Relaxed surfaces of PtAu2 (I4/mmm)

Miller indices refer to the conventional cell with roughly a = 2.9 Å, c = 12.3 Å. A slab's termination, or an adsorbate's site, needn't be the most stable one. Unless it was free, the lattice is the bulk crystal's, which may come from another functional.

A (103) slab (8 Au and 4 Pt atoms), relaxed in r2SCAN:
12
Lattice="2.8623 0 0 -1.4312 7.4708 0 0 0 21.2862" pbc="T T F"
Au 0 6.502 7.03
Au 0 1.603 7.054
Pt 1.431 4.03 7.216
Au 0 0.042 9.439
Pt 1.431 2.484 9.504
Au 0 4.97 9.481
Pt 1.431 0.943 11.782
Au 0 3.384 11.847
Au 1.431 5.928 11.805
Pt 0 6.868 14.07
Au 0 1.824 14.233
Au 1.431 4.395 14.256

A (103) slab with H added as an adsorbate (16 Au, 1 H and 8 Pt atoms), relaxed in r2SCAN with the first 12 atoms held:
25
Lattice="5.7246 0 0 -1.4312 7.4708 0 0 0 21.2862" pbc="T T F"
Au 0 1.603 5.804
Au 2.862 1.603 5.804
Au 0 6.502 5.78
Au 2.862 6.502 5.78
Pt 1.431 4.03 5.966
Pt 4.293 4.03 5.966
Au 0 0.042 8.189
Au 2.862 0.042 8.189
Au 0 4.97 8.231
Au 2.862 4.97 8.231
Pt 1.431 2.484 8.254
Pt 4.293 2.484 8.254
Pt 1.443 0.954 10.532
Pt 4.312 0.953 10.533
Au 0.017 3.403 10.588
Au 2.879 3.399 10.58
Au 1.447 5.948 10.57
Au 4.308 5.943 10.563
Pt -0.02 6.838 12.867
Pt 2.93 6.841 12.869
Au 0.024 1.825 12.969
Au 2.887 1.855 12.958
Au 1.453 4.351 12.999
Au 4.319 4.358 13.014
H 1.454 6.925 13.774

A (103) slab with H added as an adsorbate (16 Au, 1 H and 8 Pt atoms), relaxed in r2SCAN with the first 12 atoms held:
25
Lattice="5.7246 0 0 -1.4312 7.4708 0 0 0 21.2862" pbc="T T F"
Au 0 1.603 5.804
Au 2.862 1.603 5.804
Au 0 6.502 5.78
Au 2.862 6.502 5.78
Pt 1.431 4.03 5.966
Pt 4.293 4.03 5.966
Au 0 0.042 8.189
Au 2.862 0.042 8.189
Au 0 4.97 8.231
Au 2.862 4.97 8.231
Pt 1.431 2.484 8.254
Pt 4.293 2.484 8.254
Pt 1.442 0.925 10.537
Pt 4.307 0.92 10.53
Au 0.012 3.369 10.599
Au 2.876 3.368 10.594
Au 1.433 5.914 10.56
Au 4.313 5.914 10.56
Pt 2.876 6.777 12.81
Pt 0.017 6.745 12.909
Au 0.012 1.743 12.964
Au 2.879 1.744 12.963
Au 1.452 4.297 13.021
Au 4.301 4.301 13.021
H 0.017 6.818 14.447

A (103) slab with CO added as an adsorbate (16 Au, 1 C, 1 O and 8 Pt atoms), relaxed in r2SCAN with the first 12 atoms held:
26
Lattice="5.7246 0 0 -1.4312 7.4708 0 0 0 21.2862" pbc="T T F"
Au 0 1.603 5.804
Au 2.862 1.603 5.804
Au 0 6.502 5.78
Au 2.862 6.502 5.78
Pt 1.431 4.03 5.966
Pt 4.293 4.03 5.966
Au 0 0.042 8.189
Au 2.862 0.042 8.189
Au 0 4.97 8.231
Au 2.862 4.97 8.231
Pt 1.431 2.484 8.254
Pt 4.293 2.484 8.254
Pt 1.438 0.93 10.53
Pt 4.299 0.926 10.53
Au 0 3.385 10.586
Au 2.873 3.391 10.571
Au 1.434 5.93 10.569
Au 4.298 5.954 10.617
Au 0.007 1.724 12.942
Au 2.882 1.796 12.919
Au 1.431 4.22 12.982
Au 4.303 4.284 13.04
Pt -0.012 6.745 12.982
Pt 2.885 6.748 12.982
C 1.437 6.75 14.371
O 1.436 6.759 15.539

A (103) slab with CO added as an adsorbate (16 Au, 1 C, 1 O and 8 Pt atoms), relaxed in r2SCAN with the first 12 atoms held:
26
Lattice="5.7246 0 0 -1.4312 7.4708 0 0 0 21.2862" pbc="T T F"
Au 0 1.603 5.804
Au 2.862 1.603 5.804
Au 0 6.502 5.78
Au 2.862 6.502 5.78
Pt 1.431 4.03 5.966
Pt 4.293 4.03 5.966
Au 0 0.042 8.189
Au 2.862 0.042 8.189
Au 0 4.97 8.231
Au 2.862 4.97 8.231
Pt 1.431 2.484 8.254
Pt 4.293 2.484 8.254
Pt 4.3 0.906 10.526
Pt 1.43 0.861 10.57
Au 0.012 3.346 10.578
Au 2.859 3.354 10.565
Au 1.419 5.905 10.581
Au 4.309 5.902 10.576
Pt 2.868 6.796 12.814
Au 2.883 1.779 12.945
Au -0.011 1.783 12.959
Au 1.455 4.274 12.995
Au 4.285 4.286 12.985
Pt 0.007 6.803 12.994
C 0.002 6.612 14.829
O 0.001 6.561 15.97

A (103) slab (16 Au and 8 Pt atoms), relaxed in HSE06+D4 with the first 12 atoms held:
24
Lattice="5.7246 0 0 -1.4312 7.4708 0 0 0 21.2862" pbc="T T F"
Au 0 1.603 5.804
Au 2.862 1.603 5.804
Au 0 6.502 5.78
Au 2.862 6.502 5.78
Pt 1.431 4.03 5.966
Pt 4.293 4.03 5.966
Au 0 0.042 8.189
Au 2.862 0.042 8.189
Au 0 4.97 8.231
Au 2.862 4.97 8.231
Pt 1.431 2.484 8.254
Pt 4.293 2.484 8.254
Pt 1.434 0.936 10.485
Pt 4.296 0.936 10.485
Au 0.003 3.378 10.545
Au 2.865 3.378 10.545
Au 1.433 5.918 10.502
Au 4.295 5.918 10.502
Pt 0.004 6.841 12.725
Pt 2.867 6.841 12.725
Au 0.003 1.795 12.875
Au 2.866 1.795 12.875
Au 1.436 4.357 12.884
Au 4.298 4.357 12.884

A (103) slab with H added as an adsorbate (16 Au, 1 H and 8 Pt atoms), relaxed in HSE06+D4 with the first 12 atoms held:
25
Lattice="5.7246 0 0 -1.4312 7.4708 0 0 0 21.2862" pbc="T T F"
Au 0 1.603 5.804
Au 2.862 1.603 5.804
Au 0 6.502 5.78
Au 2.862 6.502 5.78
Pt 1.431 4.03 5.966
Pt 4.293 4.03 5.966
Au 0 0.042 8.189
Au 2.862 0.042 8.189
Au 0 4.97 8.231
Au 2.862 4.97 8.231
Pt 1.431 2.484 8.254
Pt 4.293 2.484 8.254
Pt 1.43 0.907 10.483
Pt 4.304 0.908 10.484
Au 2.868 3.347 10.539
Au 0.006 3.359 10.543
Au 1.435 5.901 10.509
Au 4.295 5.903 10.507
Au 0.01 1.71 12.849
Pt -0.033 6.724 12.775
Pt 2.909 6.73 12.774
Au 2.867 1.724 12.857
Au 4.302 4.242 12.892
Au 1.44 4.254 12.891
H 1.438 6.765 13.681

A (103) slab with CO added as an adsorbate (16 Au, 1 C, 1 O and 8 Pt atoms), relaxed in HSE06+D4 with the first 12 atoms held:
26
Lattice="5.7246 0 0 -1.4312 7.4708 0 0 0 21.2862" pbc="T T F"
Au 0 1.603 5.804
Au 2.862 1.603 5.804
Au 0 6.502 5.78
Au 2.862 6.502 5.78
Pt 1.431 4.03 5.966
Pt 4.293 4.03 5.966
Au 0 0.042 8.189
Au 2.862 0.042 8.189
Au 0 4.97 8.231
Au 2.862 4.97 8.231
Pt 1.431 2.484 8.254
Pt 4.293 2.484 8.254
Pt 1.427 0.867 10.491
Pt 4.298 0.863 10.49
Au -0.006 3.323 10.535
Au 2.868 3.321 10.526
Au 1.427 5.867 10.504
Au 4.288 5.89 10.553
Au 0.002 1.619 12.839
Au 2.87 1.683 12.831
Au 1.426 4.127 12.872
Au 4.296 4.177 12.916
Pt -0.005 6.638 12.862
Pt 2.861 6.645 12.857
C 1.43 6.62 14.245
O 1.43 6.626 15.405
